Relaxed surfaces of SrIn2P2 (P63/mmc)

Miller indices refer to the conventional cell with roughly a = 4.1 Å, c = 17.8 Å. A slab's termination, or an adsorbate's site, needn't be the most stable one. Unless it was free, the lattice is the bulk crystal's, which may come from another functional.

A (10-10) slab with O added as an adsorbate (In24OP24Sr12), relaxed in r2SCAN+rVV10 with the first 48 atoms held:
61
Lattice="8.2127 0 0 0 17.8546 0 0 0 27.254" pbc="T T F"
In 2.053 12.011 7.059
In 6.16 12.011 7.059
In 2.053 14.77 7.059
In 6.16 14.77 7.059
P 0 10.631 7.518
P 4.106 10.631 7.518
P 0 16.151 7.518
P 4.106 16.151 7.518
Sr 2.053 0.26 8.847
Sr 6.16 0.26 8.847
Sr 2.053 8.667 8.847
Sr 6.16 8.667 8.847
In 0 11.968 9.976
In 4.106 11.968 9.976
In 0 14.813 9.976
In 4.106 14.813 9.976
P 0 1.964 10.052
P 4.106 1.964 10.052
P 0 6.963 10.052
P 4.106 6.963 10.052
P 2.053 10.851 11.078
P 6.16 10.851 11.078
P 2.053 15.931 11.078
P 6.16 15.931 11.078
In 2.053 3.067 11.19
In 6.16 3.067 11.19
In 2.053 5.86 11.19
In 6.16 5.86 11.19
Sr 0 0 12.377
Sr 4.106 0 12.377
Sr 0 8.927 12.377
Sr 4.106 8.927 12.377
In 2.053 11.995 13.564
In 6.16 11.995 13.564
In 2.053 14.787 13.564
In 6.16 14.787 13.564
P 2.053 1.924 13.676
P 6.16 1.924 13.676
P 2.053 7.004 13.676
P 6.16 7.004 13.676
P 0 10.891 14.702
P 4.106 10.891 14.702
P 0 15.891 14.702
P 4.106 15.891 14.702
In 0 3.041 14.778
In 4.106 3.041 14.778
In 0 5.886 14.778
In 4.106 5.886 14.778
Sr 2.051 17.585 15.901
Sr 6.162 17.586 15.901
Sr 2.007 9.243 15.975
Sr 6.205 9.244 15.976
P 4.107 1.643 17.228
P 0 1.703 17.238
P 0 6.91 17.323
P 4.106 7.264 17.269
O 0 8.497 17.251
In 2.075 3.033 17.703
In 6.138 3.033 17.702
In 2.196 5.774 17.85
In 6.017 5.774 17.85

A (10-10) slab with O added as an adsorbate (In24OP24Sr12), relaxed in r2SCAN+rVV10 with the first 48 atoms held:
61
Lattice="8.2127 0 0 0 17.8546 0 0 0 27.254" pbc="T T F"
In 2.053 12.011 7.059
In 6.16 12.011 7.059
In 2.053 14.77 7.059
In 6.16 14.77 7.059
P 0 10.631 7.518
P 4.106 10.631 7.518
P 0 16.151 7.518
P 4.106 16.151 7.518
Sr 2.053 0.26 8.847
Sr 6.16 0.26 8.847
Sr 2.053 8.667 8.847
Sr 6.16 8.667 8.847
In 0 11.968 9.976
In 4.106 11.968 9.976
In 0 14.813 9.976
In 4.106 14.813 9.976
P 0 1.964 10.052
P 4.106 1.964 10.052
P 0 6.963 10.052
P 4.106 6.963 10.052
P 2.053 10.851 11.078
P 6.16 10.851 11.078
P 2.053 15.931 11.078
P 6.16 15.931 11.078
In 2.053 3.067 11.19
In 6.16 3.067 11.19
In 2.053 5.86 11.19
In 6.16 5.86 11.19
Sr 0 0 12.377
Sr 4.106 0 12.377
Sr 0 8.927 12.377
Sr 4.106 8.927 12.377
In 2.053 11.995 13.564
In 6.16 11.995 13.564
In 2.053 14.787 13.564
In 6.16 14.787 13.564
P 2.053 1.924 13.676
P 6.16 1.924 13.676
P 2.053 7.004 13.676
P 6.16 7.004 13.676
P 0 10.891 14.702
P 4.106 10.891 14.702
P 0 15.891 14.702
P 4.106 15.891 14.702
In 0 3.041 14.778
In 4.106 3.041 14.778
In 0 5.886 14.778
In 4.106 5.886 14.778
Sr 2.053 17.595 15.91
Sr 6.16 17.595 15.91
Sr 2.005 9.212 16.026
Sr 6.207 9.212 16.026
O 0 10.679 16.308
P 0 1.69 17.236
P 4.106 1.677 17.229
P 0 7.149 17.239
P 4.106 7.202 17.242
In 2.059 3.055 17.705
In 6.154 3.055 17.705
In 2.067 5.804 17.701
In 6.145 5.804 17.701

A (10-10) slab with S added as an adsorbate (In24P24SSr12), relaxed in r2SCAN+rVV10 with the first 48 atoms held:
61
Lattice="8.2127 0 0 0 17.8546 0 0 0 27.254" pbc="T T F"
In 2.053 12.011 7.059
In 6.16 12.011 7.059
In 2.053 14.77 7.059
In 6.16 14.77 7.059
P 0 10.631 7.518
P 4.106 10.631 7.518
P 0 16.151 7.518
P 4.106 16.151 7.518
Sr 2.053 0.26 8.847
Sr 6.16 0.26 8.847
Sr 2.053 8.667 8.847
Sr 6.16 8.667 8.847
In 0 11.968 9.976
In 4.106 11.968 9.976
In 0 14.813 9.976
In 4.106 14.813 9.976
P 0 1.964 10.052
P 4.106 1.964 10.052
P 0 6.963 10.052
P 4.106 6.963 10.052
P 2.053 10.851 11.078
P 6.16 10.851 11.078
P 2.053 15.931 11.078
P 6.16 15.931 11.078
In 2.053 3.067 11.19
In 6.16 3.067 11.19
In 2.053 5.86 11.19
In 6.16 5.86 11.19
Sr 0 0 12.377
Sr 4.106 0 12.377
Sr 0 8.927 12.377
Sr 4.106 8.927 12.377
In 2.053 11.995 13.564
In 6.16 11.995 13.564
In 2.053 14.787 13.564
In 6.16 14.787 13.564
P 2.053 1.924 13.676
P 6.16 1.924 13.676
P 2.053 7.004 13.676
P 6.16 7.004 13.676
P 0 10.891 14.702
P 4.106 10.891 14.702
P 0 15.891 14.702
P 4.106 15.891 14.702
In 0 3.041 14.778
In 4.106 3.041 14.778
In 0 5.886 14.778
In 4.106 5.886 14.778
Sr 2.052 17.583 15.915
Sr 6.16 17.583 15.915
Sr 2.054 9.199 16.053
Sr 6.159 9.199 16.053
S 0 11.218 16.771
P 0 1.677 17.234
P 4.106 1.672 17.228
P 0 7.147 17.226
P 4.106 7.176 17.255
In 2.056 3.042 17.709
In 6.157 3.042 17.709
In 2.055 5.791 17.703
In 6.157 5.791 17.703

A (10-10) slab with S added as an adsorbate (In24P24SSr12), relaxed in r2SCAN+rVV10 with the first 48 atoms held:
61
Lattice="8.2127 0 0 0 17.8546 0 0 0 27.254" pbc="T T F"
In 2.053 12.011 7.059
In 6.16 12.011 7.059
In 2.053 14.77 7.059
In 6.16 14.77 7.059
P 0 10.631 7.518
P 4.106 10.631 7.518
P 0 16.151 7.518
P 4.106 16.151 7.518
Sr 2.053 0.26 8.847
Sr 6.16 0.26 8.847
Sr 2.053 8.667 8.847
Sr 6.16 8.667 8.847
In 0 11.968 9.976
In 4.106 11.968 9.976
In 0 14.813 9.976
In 4.106 14.813 9.976
P 0 1.964 10.052
P 4.106 1.964 10.052
P 0 6.963 10.052
P 4.106 6.963 10.052
P 2.053 10.851 11.078
P 6.16 10.851 11.078
P 2.053 15.931 11.078
P 6.16 15.931 11.078
In 2.053 3.067 11.19
In 6.16 3.067 11.19
In 2.053 5.86 11.19
In 6.16 5.86 11.19
Sr 0 0 12.377
Sr 4.106 0 12.377
Sr 0 8.927 12.377
Sr 4.106 8.927 12.377
In 2.053 11.995 13.564
In 6.16 11.995 13.564
In 2.053 14.787 13.564
In 6.16 14.787 13.564
P 2.053 1.924 13.676
P 6.16 1.924 13.676
P 2.053 7.004 13.676
P 6.16 7.004 13.676
P 0 10.891 14.702
P 4.106 10.891 14.702
P 0 15.891 14.702
P 4.106 15.891 14.702
In 0 3.041 14.778
In 4.106 3.041 14.778
In 0 5.886 14.778
In 4.106 5.886 14.778
Sr 2.053 9.184 15.884
Sr 6.16 9.197 15.901
Sr 2.053 17.598 15.884
Sr 6.16 17.584 15.901
P 4.131 1.715 17.209
P 8.187 1.713 17.208
P 4.131 7.212 17.208
P 8.187 7.213 17.208
In 6.16 3.082 17.825
In 6.16 5.844 17.825
In 2.052 2.736 18.106
In 2.053 6.19 18.106
S 2.037 4.463 19.785
